Relaxed structures: F-43m BP(100) on Ia-3 Sc2O3(100)

10 cells of BP(100) on 1 of Sc2O3(100), with [012] along [001]; the film is strained by −2.8% and −2.8% in the plane and +1.5% along its normal. The learned potential PET-MAD placed the film on the substrate, for up to three pairs of terminations. DFT then relaxed up to 6 Å on each side of the interface, with the rest of the substrate held and the rest of the film rigid, and the same atoms of each slab alone.

The interface (100 B, 96 O, 100 P and 64 Sc atoms), relaxed in r2SCAN+rVV10:
360
Lattice="9.8413 0 0 0 9.8413 0 0 0 60.48" pbc="T T F"
O 8.388 6.138 7.542
Sc 4.569 7.184 8.732
Sc 9.37 7.322 8.705
Sc 7.641 4.934 8.92
Sc 2.415 0.118 9.061
O 1.343 8.156 9.254
O 3.66 1.528 9.548
O 6.145 6.564 9.524
O 8.879 3.501 9.61
O 3.496 5.941 9.643
O 6.584 0.968 9.74
O 8.446 8.693 9.704
O 3.908 8.7 9.758
O 6.215 3.91 10.002
O 1.175 1.056 10.159
O 8.749 6.106 10.199
Sc 7.415 2.397 10.714
Sc 5.095 0.454 10.753
Sc 5.031 5.153 10.945
Sc 2.434 7.289 10.934
Sc 2.573 2.319 11.043
Sc 7.355 7.495 11.006
Sc 9.763 9.535 10.994
Sc 9.694 4.529 11.103
O 8.801 1.177 11.919
O 3.891 3.724 11.886
O 1.097 6.072 11.857
O 5.934 8.697 11.886
O 1.197 3.401 12.214
O 6.449 6.015 12.237
O 1.532 8.728 12.164
O 3.427 1.044 12.254
O 6.106 1.559 12.315
O 8.313 3.835 12.3
O 3.746 6.428 12.308
O 8.649 8.365 12.398
Sc 7.33 0.061 13.049
Sc 2.495 4.914 13.036
Sc 4.619 2.433 13.399
Sc 9.478 2.442 13.402
Sc 0.35 7.385 13.399
Sc 5.262 7.389 13.381
Sc 2.473 9.826 13.736
Sc 7.369 4.925 13.759
O 1.17 1.522 14.452
O 6.091 3.399 14.452
O 8.671 6.442 14.452
O 3.75 8.32 14.452
O 8.32 1.066 14.557
O 3.399 3.855 14.557
O 1.522 5.987 14.557
O 6.442 8.775 14.557
O 3.855 1.17 14.908
O 8.775 3.75 14.908
O 5.987 6.091 14.908
O 1.066 8.671 14.908
Sc 0 0.351 15.847
Sc 2.46 2.46 15.847
Sc 7.381 2.46 15.847
Sc 4.921 4.57 15.847
Sc 0 5.272 15.847
Sc 2.46 7.381 15.847
Sc 7.381 7.381 15.847
Sc 4.921 9.49 15.847
O 5.987 1.17 16.785
O 1.066 3.75 16.785
O 3.855 6.091 16.785
O 8.775 8.671 16.785
O 1.522 1.066 17.137
O 6.442 3.855 17.137
O 8.32 5.987 17.137
O 3.399 8.775 17.137
O 8.671 1.522 17.241
O 3.75 3.399 17.241
O 1.17 6.442 17.241
O 6.091 8.32 17.241
Sc 7.381 0 17.956
Sc 2.46 4.921 17.956
Sc 0.351 2.46 18.307
Sc 5.272 2.46 18.307
Sc 4.57 7.381 18.307
Sc 9.49 7.381 18.307
Sc 2.46 0 18.658
Sc 7.381 4.921 18.658
O 3.75 1.522 19.373
O 8.671 3.399 19.373
O 6.091 6.442 19.373
O 1.17 8.32 19.373
O 6.442 1.066 19.477
O 1.522 3.855 19.477
O 3.399 5.987 19.477
O 8.32 8.775 19.477
O 1.066 1.17 19.829
O 5.987 3.75 19.829
O 8.775 6.091 19.829
O 3.855 8.671 19.829
Sc 4.921 0.351 20.767
Sc 2.46 2.46 20.767
Sc 7.381 2.46 20.767
Sc 0 4.57 20.767
Sc 4.921 5.272 20.767
Sc 2.46 7.381 20.767
Sc 7.381 7.381 20.767
Sc 0 9.49 20.767
O 8.775 1.17 21.706
O 3.855 3.75 21.706
O 1.066 6.091 21.706
O 5.987 8.671 21.706
O 3.399 1.066 22.057
O 8.32 3.855 22.057
O 6.442 5.987 22.057
O 1.522 8.775 22.057
O 6.091 1.522 22.162
O 1.17 3.399 22.162
O 3.75 6.442 22.162
O 8.671 8.32 22.162
Sc 7.367 0.014 22.867
Sc 2.466 4.919 22.861
Sc 4.555 2.454 23.228
Sc 9.495 2.458 23.217
Sc 0.352 7.397 23.229
Sc 5.225 7.412 23.22
Sc 7.376 4.949 23.578
Sc 2.465 9.827 23.579
O 6.088 3.439 24.246
O 1.17 1.525 24.287
O 1.506 5.981 24.337
O 3.718 8.32 24.283
O 8.295 1.099 24.394
O 3.364 3.828 24.392
O 6.41 8.803 24.361
O 8.666 6.434 24.451
O 3.856 1.184 24.745
O 5.968 6.123 24.716
O 1.009 8.692 24.698
O 8.791 3.76 24.76
Sc 7.368 2.521 25.615
Sc 4.868 4.65 25.631
Sc 0.154 5.288 25.576
Sc 7.267 7.537 25.601
Sc 9.834 0.33 25.67
Sc 2.47 2.377 25.694
Sc 2.407 7.526 25.843
Sc 4.748 9.435 25.826
O 3.664 5.998 26.505
O 8.642 8.761 26.506
O 5.955 1.201 26.708
O 1.089 3.771 26.717
O 6.408 3.907 26.901
O 3.241 8.923 26.863
O 1.354 1.162 26.983
O 1.057 6.376 27.016
O 6.106 8.317 27.047
O 8.577 1.625 27.11
O 3.748 3.366 27.065
Sc 2.404 5.068 27.633
Sc 7.323 9.743 27.58
Sc 5.361 2.685 27.913
Sc 0.293 2.383 27.98
P 8.76 4.827 29.447
P 4.915 6.545 29.49
P 0.971 8.544 29.541
P 6.782 1.268 29.804
P 2.497 3.3 29.794
O 9.664 2.031 30.194
B 8.422 1.675 30.896
B 1.032 2.45 30.913
B 3.897 3.467 30.974
B 7.7 4.738 30.998
B 9.631 5.38 31.005
B 3.801 6.719 30.991
B 5.693 7.316 30.998
B 9.663 8.646 31.012
B 1.785 9.302 31.023
B 5.547 0.716 31.081
P 4.641 2.071 32.036
P 7.709 3.099 32.032
P 0.753 4.049 32.031
P 3.778 5.068 31.977
P 6.76 6.066 32.021
P 9.589 7.004 32.026
P 2.83 8.023 32.015
P 5.637 8.93 32.038
P 8.734 0.13 32.056
P 1.682 1.053 32.086
B 6.189 2.605 33.144
B 2.259 4.564 33.137
B 1.3 7.468 33.136
B 7.194 9.46 33.136
B 3.192 1.566 33.202
B 9.132 3.609 33.245
B 5.252 5.53 33.159
B 8.146 6.616 33.236
B 0.26 0.646 33.297
B 4.201 8.555 33.255
P 6.676 1.118 34.295
P 2.731 3.087 34.314
P 5.701 4.066 34.327
P 1.77 6.022 34.321
P 4.723 7.022 34.325
P 0.785 8.964 34.341
P 3.713 0.149 34.394
P 9.618 2.128 34.396
P 8.641 5.094 34.354
P 7.657 8.042 34.376
B 5.211 0.641 35.489
B 8.132 1.615 35.492
B 1.27 2.612 35.499
B 4.213 3.579 35.473
B 7.17 4.572 35.488
B 0.285 5.558 35.487
B 3.242 6.531 35.476
B 6.178 7.527 35.495
B 9.148 8.508 35.499
B 2.238 9.481 35.507
P 8.645 0.141 36.636
P 1.757 1.126 36.636
P 4.709 2.11 36.636
P 7.661 3.094 36.636
P 0.772 4.078 36.636
P 3.725 5.062 36.636
P 6.677 6.046 36.636
P 9.63 7.03 36.636
P 2.741 8.014 36.636
P 5.693 8.999 36.636
B 0.28 0.634 37.785
B 3.233 1.618 37.785
B 6.185 2.602 37.785
B 9.138 3.586 37.785
B 2.248 4.57 37.785
B 5.201 5.554 37.785
B 8.153 6.538 37.785
B 1.264 7.522 37.785
B 4.217 8.507 37.785
B 7.169 9.491 37.785
P 3.725 0.141 38.934
P 6.677 1.126 38.934
P 9.63 2.11 38.934
P 2.741 3.094 38.934
P 5.693 4.078 38.934
P 8.645 5.062 38.934
P 1.757 6.046 38.934
P 4.709 7.03 38.934
P 7.661 8.014 38.934
P 0.772 8.999 38.934
B 5.201 0.634 40.083
B 8.153 1.618 40.083
B 1.264 2.602 40.083
B 4.217 3.586 40.083
B 7.169 4.57 40.083
B 0.28 5.554 40.083
B 3.233 6.538 40.083
B 6.185 7.522 40.083
B 9.138 8.507 40.083
B 2.248 9.491 40.083
P 8.645 0.141 41.231
P 1.757 1.126 41.231
P 4.709 2.11 41.231
P 7.661 3.094 41.231
P 0.772 4.078 41.231
P 3.725 5.062 41.231
P 6.677 6.046 41.231
P 9.63 7.03 41.231
P 2.741 8.014 41.231
P 5.693 8.999 41.231
B 0.28 0.634 42.38
B 3.233 1.618 42.38
B 6.185 2.602 42.38
B 9.138 3.586 42.38
B 2.248 4.57 42.38
B 5.201 5.554 42.38
B 8.153 6.538 42.38
B 1.264 7.522 42.38
B 4.217 8.507 42.38
B 7.169 9.491 42.38
P 3.725 0.141 43.529
P 6.677 1.126 43.529
P 9.63 2.11 43.529
P 2.741 3.094 43.529
P 5.693 4.078 43.529
P 8.645 5.062 43.529
P 1.757 6.046 43.529
P 4.709 7.03 43.529
P 7.661 8.014 43.529
P 0.772 8.999 43.529
B 5.201 0.634 44.678
B 8.153 1.618 44.678
B 1.264 2.602 44.678
B 4.217 3.586 44.678
B 7.169 4.57 44.678
B 0.28 5.554 44.678
B 3.233 6.538 44.678
B 6.185 7.522 44.678
B 9.138 8.507 44.678
B 2.248 9.491 44.678
P 8.645 0.141 45.827
P 1.757 1.126 45.827
P 4.709 2.11 45.827
P 7.661 3.094 45.827
P 0.772 4.078 45.827
P 3.725 5.062 45.827
P 6.677 6.046 45.827
P 9.63 7.03 45.827
P 2.741 8.014 45.827
P 5.693 8.999 45.827
B 0.28 0.634 46.976
B 3.233 1.618 46.976
B 6.185 2.602 46.976
B 9.138 3.586 46.976
B 2.248 4.57 46.976
B 5.201 5.554 46.976
B 8.153 6.538 46.976
B 1.264 7.522 46.976
B 4.217 8.507 46.976
B 7.169 9.491 46.976
P 3.725 0.142 48.146
P 6.676 1.127 48.1
P 9.629 2.11 48.146
P 2.74 3.095 48.1
P 5.693 4.078 48.146
P 8.645 5.063 48.1
P 1.756 6.047 48.146
P 4.708 7.031 48.1
P 7.661 8.015 48.146
P 0.772 9 48.1
B 5.245 0.652 49.269
B 8.108 1.605 49.268
B 1.309 2.62 49.269
B 4.172 3.573 49.268
B 7.213 4.588 49.269
B 0.235 5.542 49.268
B 3.277 6.556 49.269
B 6.14 7.51 49.268
B 9.182 8.525 49.269
B 2.203 9.478 49.268
P 8.645 0.145 50.438
P 1.756 1.129 50.438
P 4.708 2.113 50.438
P 7.66 3.097 50.438
P 0.772 4.081 50.438
P 3.724 5.065 50.438
P 6.676 6.05 50.438
P 9.629 7.033 50.438
P 2.74 8.018 50.438
P 5.692 9.002 50.438
B 0.129 1.091 51.44
B 3.385 1.166 51.436
B 6.034 3.06 51.44
B 9.29 3.134 51.436
B 2.097 5.028 51.44
B 5.353 5.102 51.436
B 8.002 6.996 51.44
B 1.417 7.071 51.436
B 4.065 8.964 51.44
B 7.322 9.039 51.436
P 3.716 0.142 52.941
P 9.621 2.11 52.941
P 5.684 4.079 52.941
P 1.748 6.047 52.941
P 7.653 8.015 52.941

The strained slab of F-43m BP(100) alone (100 B and 100 P atoms), relaxed in r2SCAN+rVV10:
200
Lattice="9.8413 0 0 0 9.8413 0 0 0 38.4" pbc="T T F"
P 6.572 1.096 7.438
P 2.637 3.063 7.439
P 8.541 5.03 7.439
P 4.604 7 7.439
P 0.667 8.97 7.439
B 5.59 0.771 8.99
B 7.554 1.425 8.99
B 1.653 2.739 8.99
B 3.617 3.394 8.991
B 7.558 4.707 8.99
B 9.522 5.362 8.99
B 3.622 6.676 8.991
B 5.585 7.33 8.991
B 9.526 8.644 8.99
B 1.649 9.298 8.991
P 8.54 0.114 10
P 1.65 1.098 9.998
P 4.603 2.082 10
P 7.555 3.066 9.999
P 0.667 4.051 10
P 3.619 5.035 9.999
P 6.572 6.019 10
P 9.523 7.003 9.999
P 2.635 7.987 10
P 5.587 8.972 9.999
B 0.159 0.653 11.163
B 3.142 1.544 11.162
B 6.064 2.621 11.163
B 9.047 3.512 11.162
B 2.127 4.589 11.163
B 5.111 5.481 11.162
B 8.032 6.557 11.163
B 1.173 7.449 11.162
B 4.096 8.525 11.162
B 7.079 9.417 11.162
P 3.619 0.114 12.347
P 6.571 1.098 12.284
P 9.524 2.083 12.348
P 2.635 3.066 12.284
P 5.587 4.051 12.347
P 8.54 5.034 12.284
P 1.651 6.019 12.348
P 4.603 7.003 12.284
P 7.556 7.987 12.348
P 0.667 8.971 12.284
B 5.107 0.61 13.46
B 8.036 1.586 13.46
B 1.171 2.578 13.46
B 4.1 3.554 13.46
B 7.075 4.546 13.46
B 0.163 5.522 13.46
B 3.139 6.515 13.46
B 6.068 7.491 13.46
B 9.044 8.483 13.46
B 2.132 9.459 13.46
P 8.54 0.114 14.607
P 1.651 1.098 14.607
P 4.604 2.082 14.607
P 7.556 3.066 14.607
P 0.667 4.05 14.607
P 3.62 5.034 14.607
P 6.572 6.019 14.607
P 9.524 7.003 14.607
P 2.635 7.987 14.607
P 5.588 8.971 14.607
B 0.175 0.606 15.755
B 3.128 1.59 15.755
B 6.08 2.574 15.755
B 9.032 3.558 15.755
B 2.143 4.542 15.755
B 5.096 5.527 15.755
B 8.048 6.511 15.755
B 1.159 7.495 15.755
B 4.112 8.479 15.755
B 7.064 9.463 15.755
P 3.62 0.114 16.904
P 6.572 1.098 16.904
P 9.524 2.082 16.904
P 2.635 3.066 16.904
P 5.588 4.05 16.904
P 8.54 5.034 16.904
P 1.651 6.019 16.904
P 4.604 7.003 16.904
P 7.556 7.987 16.904
P 0.667 8.971 16.904
B 5.096 0.606 18.053
B 8.048 1.59 18.053
B 1.159 2.574 18.053
B 4.112 3.558 18.053
B 7.064 4.542 18.053
B 0.175 5.527 18.053
B 3.128 6.511 18.053
B 6.08 7.495 18.053
B 9.032 8.479 18.053
B 2.143 9.463 18.053
P 8.54 0.114 19.202
P 1.651 1.098 19.202
P 4.604 2.082 19.202
P 7.556 3.066 19.202
P 0.667 4.05 19.202
P 3.62 5.034 19.202
P 6.572 6.019 19.202
P 9.524 7.003 19.202
P 2.635 7.987 19.202
P 5.588 8.971 19.202
B 0.175 0.606 20.351
B 3.128 1.59 20.351
B 6.08 2.574 20.351
B 9.032 3.558 20.351
B 2.143 4.542 20.351
B 5.096 5.527 20.351
B 8.048 6.511 20.351
B 1.159 7.495 20.351
B 4.112 8.479 20.351
B 7.064 9.463 20.351
P 3.62 0.114 21.499
P 6.572 1.098 21.499
P 9.524 2.082 21.499
P 2.635 3.066 21.499
P 5.588 4.05 21.499
P 8.54 5.034 21.499
P 1.651 6.019 21.499
P 4.604 7.003 21.499
P 7.556 7.987 21.499
P 0.667 8.971 21.499
B 5.096 0.606 22.648
B 8.048 1.59 22.648
B 1.159 2.574 22.648
B 4.112 3.558 22.648
B 7.064 4.542 22.648
B 0.175 5.527 22.648
B 3.128 6.511 22.648
B 6.08 7.495 22.648
B 9.032 8.479 22.648
B 2.143 9.463 22.648
P 8.54 0.114 23.797
P 1.651 1.098 23.797
P 4.604 2.082 23.797
P 7.556 3.066 23.797
P 0.667 4.05 23.797
P 3.62 5.034 23.797
P 6.572 6.019 23.797
P 9.524 7.003 23.797
P 2.635 7.987 23.797
P 5.588 8.971 23.797
B 0.175 0.606 24.946
B 3.128 1.59 24.946
B 6.08 2.574 24.946
B 9.032 3.558 24.946
B 2.143 4.542 24.946
B 5.096 5.527 24.946
B 8.048 6.511 24.946
B 1.159 7.495 24.946
B 4.112 8.479 24.946
B 7.064 9.463 24.946
P 3.62 0.114 26.117
P 6.571 1.099 26.07
P 9.524 2.082 26.117
P 2.635 3.067 26.07
P 5.588 4.051 26.117
P 8.54 5.035 26.07
P 1.651 6.019 26.117
P 4.603 7.004 26.07
P 7.556 7.987 26.117
P 0.667 8.972 26.07
B 5.14 0.624 27.239
B 8.003 1.577 27.238
B 1.203 2.592 27.239
B 4.067 3.546 27.238
B 7.108 4.561 27.239
B 0.13 5.514 27.238
B 3.172 6.529 27.239
B 6.035 7.482 27.238
B 9.076 8.497 27.239
B 2.098 9.45 27.238
P 8.54 0.117 28.408
P 1.651 1.101 28.408
P 4.603 2.085 28.408
P 7.555 3.069 28.408
P 0.667 4.054 28.408
P 3.619 5.037 28.408
P 6.571 6.022 28.408
P 9.524 7.006 28.408
P 2.635 7.99 28.408
P 5.587 8.974 28.408
B 0.024 1.064 29.41
B 3.28 1.138 29.406
B 5.928 3.032 29.41
B 9.185 3.106 29.406
B 1.992 5 29.41
B 5.248 5.075 29.406
B 1.312 7.043 29.406
B 7.897 6.969 29.41
B 3.96 8.937 29.41
B 7.217 9.011 29.406
P 3.611 0.114 30.912
P 9.516 2.083 30.912
P 5.579 4.051 30.912
P 1.643 6.019 30.912
P 7.548 7.987 30.912

The strained slab of F-43m BP(100) alone (100 B and 100 P atoms), relaxed in r2SCAN+rVV10:
200
Lattice="9.8413 0 0 0 9.8413 0 0 0 35.84" pbc="T T F"
P 8.868 6.725 6.796
B 0.889 6.364 7.216
B 9.616 0.435 7.361
B 3.664 2.279 7.615
B 5.698 8.4 7.642
P 6.25 0.24 7.808
P 4.217 3.949 7.838
P 3.096 0.61 7.877
P 7.359 3.501 7.949
P 5.201 6.708 7.852
P 0.275 2.027 8.005
P 2.08 7.639 7.951
P 9.068 8.632 7.982
P 1.117 4.715 8.051
B 8.076 5.537 8.284
B 3.669 7.24 9.031
B 4.682 0.4 9.078
B 1.737 1.348 9.132
B 8.546 2.477 9.119
B 5.731 3.417 9.063
B 2.69 4.305 9.081
B 6.733 6.253 9.096
B 7.58 9.264 9.094
B 9.503 5.26 9.214
B 0.727 8.255 9.172
P 8.103 0.926 10.221
P 5.204 1.908 10.211
P 3.188 5.789 10.244
P 7.117 7.754 10.243
P 4.168 8.737 10.222
P 2.225 2.843 10.277
P 6.122 4.857 10.279
P 0.201 6.754 10.305
P 1.212 9.739 10.293
P 9.119 3.821 10.372
B 9.569 0.407 11.404
B 6.634 1.375 11.399
B 3.717 2.363 11.392
B 7.596 4.327 11.437
B 4.652 5.32 11.424
B 1.718 6.297 11.403
B 8.583 7.293 11.428
B 5.64 8.255 11.393
B 2.711 9.246 11.404
B 0.758 3.323 11.457
P 3.202 0.888 12.55
P 6.137 9.737 12.544
P 0.24 1.857 12.577
P 7.12 2.848 12.565
P 4.175 3.839 12.561
P 1.232 4.821 12.571
P 8.101 5.807 12.569
P 5.152 6.791 12.562
P 2.212 7.772 12.559
P 9.088 8.764 12.561
B 4.665 0.391 13.708
B 1.713 1.375 13.708
B 8.602 2.359 13.708
B 5.65 3.343 13.708
B 2.697 4.327 13.708
B 9.586 5.311 13.708
B 6.634 6.295 13.708
B 3.681 7.279 13.708
B 0.729 8.264 13.708
B 7.618 9.248 13.708
P 8.11 0.883 14.857
P 5.158 1.867 14.857
P 2.205 2.851 14.857
P 9.094 3.835 14.857
P 6.142 4.819 14.857
P 3.189 5.803 14.857
P 0.237 6.787 14.857
P 7.126 7.771 14.857
P 4.173 8.756 14.857
P 1.221 9.74 14.857
B 9.586 0.391 16.005
B 6.634 1.375 16.005
B 3.681 2.359 16.005
B 0.729 3.343 16.005
B 7.618 4.327 16.005
B 4.665 5.311 16.005
B 1.713 6.295 16.005
B 8.602 7.279 16.005
B 5.65 8.264 16.005
B 2.697 9.248 16.005
P 3.189 0.883 17.154
P 0.237 1.867 17.154
P 7.126 2.851 17.154
P 4.173 3.835 17.154
P 1.221 4.819 17.154
P 8.11 5.803 17.154
P 5.158 6.787 17.154
P 2.205 7.771 17.154
P 9.094 8.756 17.154
P 6.142 9.74 17.154
B 4.665 0.391 18.303
B 1.713 1.375 18.303
B 8.602 2.359 18.303
B 5.65 3.343 18.303
B 2.697 4.327 18.303
B 9.586 5.311 18.303
B 6.634 6.295 18.303
B 3.681 7.279 18.303
B 0.729 8.264 18.303
B 7.618 9.248 18.303
P 8.11 0.883 19.452
P 5.158 1.867 19.452
P 2.205 2.851 19.452
P 9.094 3.835 19.452
P 6.142 4.819 19.452
P 3.189 5.803 19.452
P 0.237 6.787 19.452
P 7.126 7.771 19.452
P 4.173 8.756 19.452
P 1.221 9.74 19.452
B 9.586 0.391 20.601
B 6.634 1.375 20.601
B 3.681 2.359 20.601
B 0.729 3.343 20.601
B 7.618 4.327 20.601
B 4.665 5.311 20.601
B 1.713 6.295 20.601
B 8.602 7.279 20.601
B 5.65 8.264 20.601
B 2.697 9.248 20.601
P 3.189 0.883 21.749
P 0.237 1.867 21.749
P 7.126 2.851 21.749
P 4.173 3.835 21.749
P 1.221 4.819 21.749
P 8.11 5.803 21.749
P 5.158 6.787 21.749
P 2.205 7.771 21.749
P 9.094 8.756 21.749
P 6.142 9.74 21.749
B 4.665 0.391 22.898
B 1.713 1.375 22.898
B 8.602 2.359 22.898
B 5.65 3.343 22.898
B 2.697 4.327 22.898
B 9.586 5.311 22.898
B 6.634 6.295 22.898
B 3.681 7.279 22.898
B 0.729 8.264 22.898
B 7.618 9.248 22.898
P 8.11 0.883 24.047
P 5.158 1.867 24.047
P 2.205 2.851 24.047
P 9.094 3.835 24.047
P 6.142 4.819 24.047
P 3.189 5.803 24.047
P 0.237 6.787 24.047
P 7.126 7.771 24.047
P 4.173 8.756 24.047
P 1.221 9.74 24.047
B 9.585 0.391 25.197
B 6.634 1.375 25.191
B 3.68 2.36 25.197
B 0.729 3.343 25.191
B 7.617 4.328 25.197
B 4.665 5.312 25.191
B 1.712 6.296 25.197
B 8.602 7.28 25.191
B 5.649 8.264 25.197
B 2.697 9.248 25.191
P 3.19 0.882 26.335
P 0.237 1.87 26.336
P 7.127 2.85 26.335
P 4.174 3.838 26.336
P 1.222 4.818 26.335
P 8.11 5.807 26.336
P 5.158 6.787 26.335
P 2.205 7.775 26.336
P 9.095 8.755 26.335
P 6.142 9.743 26.336
B 4.664 0.394 27.497
B 1.713 1.373 27.495
B 8.601 2.362 27.497
B 5.649 3.341 27.495
B 2.696 4.331 27.497
B 9.586 5.31 27.495
B 6.633 6.299 27.497
B 3.681 7.278 27.495
B 0.728 8.267 27.497
B 7.617 9.246 27.495
P 8.28 0.826 28.696
P 4.993 1.922 28.703
P 2.376 2.795 28.696
P 8.93 3.891 28.703
P 6.312 4.763 28.696
P 3.025 5.859 28.703
P 0.407 6.731 28.696
P 6.961 7.827 28.703
P 4.344 8.699 28.696
P 1.056 9.795 28.703
B 6.636 1.37 29.006
B 0.731 3.339 29.006
B 4.668 5.307 29.006
B 8.604 7.275 29.006
B 2.699 9.243 29.006
